Relaxed point defects in Ni5O6 (C2/m)

Each is one defect in a periodic cell, named by the atoms that it adds and removes. Nearby atoms may have rearranged, and its site needn't be the most stable one. Unless it was free, the lattice is the bulk crystal's, which may come from another functional.

One O vacancy (Ni40O47, net moment 15 μB), relaxed in r2SCAN+U:
87
Lattice="3.6398 0 -9.5451 3.3061 8.6527 4.7604 20.504 17.3054 -0.0487" pbc="T T T"
O 14.598 10.243 -8.461
O 4.347 1.613 -8.432
Ni 5.305 2.857 -7.164
Ni 12.975 10.127 -7.189
Ni 15.547 11.508 -7.192
Ni 23.225 18.784 -7.198
O 6.045 4.342 -5.89
O 8.721 5.926 -5.92
O 8.579 8.642 -5.904
O 11.348 10.252 -5.913
O 13.917 11.381 -5.915
O 16.349 12.986 -5.863
O 19.034 14.557 -5.941
O 18.895 17.322 -5.906
O 21.602 18.901 -5.934
O 24.167 20.037 -5.939
Ni 6.95 5.709 -4.776
Ni 9.493 7.272 -4.782
Ni 12.052 8.666 -4.797
Ni 9.517 10.056 -4.8
Ni 12.065 11.591 -4.794
Ni 14.638 12.99 -4.809
Ni 17.2 14.375 -4.824
Ni 19.755 15.924 -4.802
Ni 22.32 17.32 -4.824
Ni 19.757 18.703 -4.814
Ni 22.315 20.245 -4.82
Ni 24.879 21.645 -4.834
Ni 6.993 8.71 -4.718
O 12.924 12.988 -3.752
O 23.17 21.648 -3.776
O 2.537 1.601 -3.667
O 5.123 5.953 -3.704
O 7.647 7.145 -3.682
O 10.383 8.661 -3.693
O 12.79 10.249 -3.693
O 10.242 11.414 -3.658
O 15.351 14.576 -3.693
O 17.917 15.702 -3.686
O 20.631 17.317 -3.701
O 20.489 20.047 -3.697
Ni 3.461 2.865 -2.395
Ni 6.045 7.199 -2.396
Ni 11.156 10.116 -2.411
Ni 13.711 11.51 -2.416
Ni 13.721 14.425 -2.415
Ni 16.282 15.846 -2.43
Ni 21.409 18.785 -2.436
Ni 23.964 23.083 -2.427
O 12.09 11.396 -1.159
O 17.289 14.616 -1.175
O 22.338 20.068 -1.192
O 24.919 24.351 -1.168
O 4.279 4.34 -1.063
O 6.979 5.926 -1.142
O 6.84 8.668 -1.073
O 9.529 10.252 -1.13
O 14.519 12.99 -1.092
O 14.66 15.699 -1.149
O 17.101 17.313 -1.09
O 19.782 18.89 -1.144
Ni 20.5 20.248 -0.057
Ni 23.07 21.643 -0.054
Ni 5.145 5.713 -0.026
Ni 7.698 7.267 -0.027
Ni 10.251 8.664 -0.034
Ni 7.685 10.055 -0.019
Ni 10.252 11.602 -0.031
Ni 12.807 12.987 -0.027
Ni 15.349 14.368 -0.024
Ni 17.858 15.941 0.02
Ni 17.933 18.712 -0.043
O 8.533 8.663 1.034
O 18.789 17.309 0.989
O 21.345 21.641 0.988
O 5.869 7.043 1.078
O 8.392 11.39 1.093
O 11.134 12.944 1.068
O 13.543 14.558 1.1
O 16.113 15.7 1.062
O 18.644 20.037 1.074
O 3.269 5.936 1.199
Ni 4.326 7.222 2.312
Ni 11.9 14.45 2.333
Ni 22.129 23.008 2.286
Ni 14.464 15.845 2.355
O 12.835 15.706 3.62
